Crystal record: AuIn3As2Te2 (P-4m2)

AuIn3As2Te2 was built from AgIn3As2Te2 (P-4m2; itself a constructed crystal) by replacing Ag by Au.

How was it computed?
Our DFT code relaxed the cell in r2SCAN, with our DFT code's soft PAW datasets, plane waves to 500 eV, Gaussian smearing of 0.02 eV. That geometry also served for the hybrid HSE06 (VASP). A copy was also relaxed with PBEsol (our DFT code).

Computing times, on virtual CPUs of a shared AMD EPYC server
Method | k-points | One run
r2SCAN (our DFT code) | 6×6×2 | 51 s on 1 CPU
r2SCAN (VASP) | 6×6×2 | not given
PBEsol (our DFT code) | 6×6×2 | 33 s on 1 CPU
TASK (VASP) | 6×6×2 | not given
HSE06 (VASP) | 3×3×1 | not given
HSE12 (VASP) | 3×3×1 | not given
One run is the wall time to compute the 8-atom cell from scratch, at fixed geometry with those k-points, plus any analysis of its bands, orbitals and charges, which differs between methods.

Spin-orbit coupling is left out of the properties listed below, though the crystal holds Te.

What does the calculation predict?
Band gap (eV): r2SCAN gives 0.00, HSE06 gives 0.16, PBEsol gives 0.00
Formation energy (eV/atom): r2SCAN gives −0.333, PBEsol gives −0.173
Volume per atom (Å³): r2SCAN gives 30.92, PBEsol gives 30.41
Bulk modulus (GPa): PBEsol gives 52
Shear modulus (GPa): PBEsol gives 19
Debye temperature from elasticity (K): PBEsol gives 182

It has no band gap in r2SCAN. mBJ in the program VASP has no result, as it failed a test of convergence.

What is known of its stability?
At 0 K, r2SCAN finds no imaginary vibration at the zone centre, though the machine-learned potential PET-OMat-S finds a vibration that is very soft or unstable.

Where are the atoms?
The crystal is tetragonal (P-4m2). Its primitive cell in POSCAR format:
AuIn3As2Te2
1.0
4.4233 0 0
0 4.4233 0
0 0 12.6408
As Au In Te
2 1 3 2
Direct
0 0.5 0.3819
0.5 0 0.6181
0 0 0
0 0 0.5
0.5 0.5 0.2647
0.5 0.5 0.7353
0 0.5 0.8743
0.5 0 0.1257